Relaxed structures: Cmcm ScSi(010) on Fm-3m Cu(111)

6 cells of ScSi(010) on 16 of Cu(111), with [20-1] along [2-1-1]; the film is strained by +1.6% and −0.9% in the plane and +0.0% along its normal. The learned potential PET-MAD placed the film on the substrate, for up to three pairs of terminations. DFT then relaxed up to 6 Å on each side of the interface, with the rest of the substrate held and the rest of the film rigid, and the same atoms of each slab alone.

The interface (96 Cu, 36 Sc and 36 Si atoms), relaxed in r2SCAN+rVV10:
168
Lattice="-7.5718 4.3716 0 -8.8338 -6.5574 0 0 0 38.4" pbc="T T F"
Cu -11.357 -3.648 6.854
Cu -8.833 -3.648 6.854
Cu -6.309 -3.648 6.854
Cu -15.143 -1.462 6.854
Cu -12.619 -1.462 6.854
Cu -10.095 -1.462 6.854
Cu -7.571 -1.462 6.854
Cu -5.047 -1.462 6.854
Cu -2.523 -1.462 6.854
Cu -11.357 0.724 6.854
Cu -8.833 0.724 6.854
Cu -6.309 0.724 6.854
Cu -3.785 0.724 6.854
Cu -1.261 0.724 6.854
Cu -7.571 2.909 6.854
Cu -5.047 2.909 6.854
Cu -8.834 -5.106 8.881
Cu -12.62 -2.92 8.881
Cu -10.096 -2.92 8.881
Cu -7.572 -2.92 8.881
Cu -5.048 -2.92 8.881
Cu -13.882 -0.734 8.881
Cu -11.358 -0.734 8.881
Cu -8.834 -0.734 8.881
Cu -6.31 -0.734 8.881
Cu -3.786 -0.734 8.881
Cu -1.262 -0.734 8.881
Cu -10.096 1.452 8.881
Cu -7.572 1.452 8.881
Cu -5.048 1.452 8.881
Cu -2.524 1.452 8.881
Cu -6.31 3.638 8.881
Cu -12.615 -4.369 10.914
Cu -10.091 -4.369 10.914
Cu -7.567 -4.369 10.914
Cu -16.401 -2.184 10.914
Cu -13.877 -2.184 10.914
Cu -11.353 -2.184 10.914
Cu -8.829 -2.184 10.914
Cu -6.305 -2.184 10.914
Cu -3.781 -2.184 10.914
Cu -12.615 0.002 10.914
Cu -10.091 0.002 10.914
Cu -7.567 0.002 10.914
Cu -5.043 0.002 10.914
Cu -2.519 0.002 10.914
Cu -8.829 2.188 10.914
Cu -6.305 2.188 10.914
Cu -2.527 -1.439 12.941
Cu -8.807 0.737 12.943
Cu -10.075 -5.812 12.97
Cu -6.309 -3.655 12.962
Cu -13.882 -3.642 12.96
Cu -11.364 -3.649 12.953
Cu -8.821 -3.64 12.963
Cu -15.141 -1.452 12.995
Cu -7.563 -1.454 12.978
Cu -5.04 -1.451 12.975
Cu -12.611 -1.441 12.981
Cu -10.092 -1.439 12.971
Cu -11.359 0.729 12.953
Cu -6.296 0.716 12.972
Cu -3.772 0.745 12.972
Cu -7.558 2.914 12.966
Cu -10.133 -2.927 14.929
Cu -10.076 1.45 14.908
Cu -15.122 -2.924 15.009
Cu -12.643 -2.884 14.969
Cu -7.539 -2.919 14.997
Cu -5.09 -2.93 14.978
Cu -8.829 -0.666 15.014
Cu -3.775 -0.667 15.011
Cu -1.284 -0.724 14.957
Cu -5.065 1.441 15.017
Cu -7.519 1.452 15.023
Cu -11.299 -5.116 15.052
Cu -8.826 -5.054 15.082
Cu -13.89 -0.744 15.085
Cu -11.33 -0.675 15.066
Cu -6.295 -0.748 15.059
Cu -8.894 -2.188 16.824
Cu -3.752 -2.209 16.801
Cu -12.613 -4.333 16.884
Cu -8.867 2.143 16.901
Cu -7.608 4.315 16.935
Cu -11.362 -2.18 16.958
Cu -12.648 0.045 17.124
Cu -7.555 -0.021 17.147
Cu -7.58 -4.32 17.188
Cu -13.938 -2.197 17.229
Cu -6.32 -2.185 17.194
Cu -5.035 -0.036 17.202
Cu -6.266 2.183 17.171
Cu -10.157 -4.321 17.288
Cu -2.486 -0.069 17.337
Cu -10.109 -0.001 17.463
Sc -4.271 -2.257 19.23
Sc -8.357 -1.886 19.236
Sc -8.745 -5.554 19.284
Sc -12.267 -1.533 19.294
Sc -3.883 1.399 19.265
Sc -7.946 1.767 19.274
Si -6.512 -3.881 19.523
Si -6.123 -0.254 19.521
Si -14.518 -3.168 19.616
Si -10.512 -3.557 19.726
Si -2.122 -0.592 19.765
Si -10.101 0.109 19.842
Si -6.313 -2.07 21.227
Si -14.298 -1.334 21.278
Si -5.906 1.556 21.265
Si -10.734 -5.346 21.362
Si -10.308 -1.727 21.359
Si -9.897 1.949 21.356
Sc -8.492 -3.714 21.889
Sc -12.551 -3.356 21.893
Sc -4.138 -0.427 21.895
Sc -8.083 -0.081 21.898
Sc -12.12 0.307 21.899
Sc -7.654 3.578 21.894
Sc -10.733 -5.352 24.079
Sc -6.316 -2.074 24.079
Sc -10.312 -1.709 24.079
Sc -14.309 -1.345 24.079
Sc -5.896 1.569 24.079
Sc -9.892 1.934 24.079
Si -8.524 -3.712 24.655
Si -12.521 -3.348 24.655
Si -4.107 -0.433 24.655
Si -8.104 -0.069 24.655
Si -12.1 0.295 24.655
Si -7.683 3.574 24.655
Si -8.735 -5.534 26.252
Si -4.318 -2.255 26.252
Si -8.315 -1.891 26.252
Si -12.311 -1.526 26.252
Si -3.898 1.388 26.252
Si -7.894 1.752 26.252
Sc -6.527 -3.895 26.828
Sc -10.523 -3.531 26.828
Sc -14.519 -3.166 26.828
Sc -2.11 -0.616 26.828
Sc -6.106 -0.252 26.828
Sc -10.102 0.112 26.828
Sc -8.735 -5.535 28.986
Sc -4.318 -2.256 28.986
Sc -8.314 -1.892 28.986
Sc -12.31 -1.528 28.986
Sc -3.897 1.387 28.986
Sc -7.893 1.751 28.986
Si -6.527 -3.894 29.579
Si -10.523 -3.53 29.579
Si -14.52 -3.166 29.579
Si -2.11 -0.615 29.579
Si -6.106 -0.251 29.579
Si -10.103 0.113 29.579
Si -10.733 -5.35 31.17
Si -6.317 -2.071 31.17
Si -10.313 -1.707 31.17
Si -14.309 -1.343 31.17
Si -5.896 1.572 31.17
Si -9.892 1.936 31.17
Sc -8.525 -3.71 31.612
Sc -12.522 -3.346 31.612
Sc -4.109 -0.431 31.612
Sc -8.105 -0.067 31.612
Sc -12.101 0.297 31.612
Sc -7.684 3.576 31.612

The strained slab of Cmcm ScSi(010) alone (36 Sc and 36 Si atoms), relaxed in r2SCAN+rVV10:
72
Lattice="-7.5718 4.3716 0 -8.8338 -6.5574 0 0 0 25.6" pbc="T T F"
Sc -8.731 -5.529 6.628
Sc -4.314 -2.251 6.628
Sc -8.31 -1.887 6.628
Sc -12.307 -1.522 6.628
Sc -3.893 1.392 6.629
Sc -7.89 1.756 6.629
Si -6.522 -3.89 7.022
Si -10.519 -3.526 7.022
Si -14.515 -3.161 7.022
Si -2.106 -0.611 7.022
Si -6.102 -0.247 7.022
Si -10.098 0.117 7.022
Si -10.729 -5.347 8.667
Si -6.312 -2.069 8.667
Si -10.308 -1.704 8.667
Si -14.305 -1.34 8.667
Si -5.892 1.574 8.667
Si -9.888 1.939 8.667
Sc -8.521 -3.708 9.238
Sc -12.517 -3.344 9.239
Sc -4.104 -0.429 9.239
Sc -8.1 -0.065 9.239
Sc -12.096 0.299 9.239
Sc -7.679 3.578 9.239
Sc -10.729 -5.348 11.426
Sc -6.312 -2.069 11.426
Sc -10.309 -1.705 11.426
Sc -14.305 -1.341 11.426
Sc -5.892 1.574 11.426
Sc -9.888 1.938 11.426
Si -8.52 -3.708 12.002
Si -12.517 -3.344 12.002
Si -4.104 -0.429 12.002
Si -8.1 -0.065 12.002
Si -12.096 0.3 12.002
Si -7.679 3.578 12.002
Si -8.731 -5.53 13.599
Si -4.314 -2.251 13.599
Si -8.311 -1.887 13.599
Si -12.307 -1.522 13.599
Si -3.894 1.392 13.599
Si -7.89 1.756 13.599
Sc -6.523 -3.891 14.176
Sc -10.519 -3.527 14.176
Sc -14.515 -3.162 14.176
Sc -2.106 -0.612 14.176
Sc -6.102 -0.248 14.176
Sc -10.098 0.116 14.176
Sc -8.731 -5.531 16.333
Sc -4.314 -2.252 16.333
Sc -8.31 -1.888 16.333
Sc -12.306 -1.524 16.333
Sc -3.893 1.391 16.333
Sc -7.89 1.755 16.333
Si -6.523 -3.89 16.927
Si -10.519 -3.526 16.927
Si -14.516 -3.161 16.927
Si -2.106 -0.611 16.927
Si -6.103 -0.247 16.927
Si -10.099 0.117 16.927
Si -10.73 -5.346 18.518
Si -6.313 -2.067 18.518
Si -10.309 -1.703 18.518
Si -14.305 -1.338 18.518
Si -5.892 1.576 18.518
Si -9.888 1.94 18.518
Sc -8.522 -3.706 18.96
Sc -12.518 -3.342 18.96
Sc -4.105 -0.427 18.96
Sc -8.101 -0.063 18.96
Sc -12.097 0.301 18.96
Sc -7.68 3.58 18.96
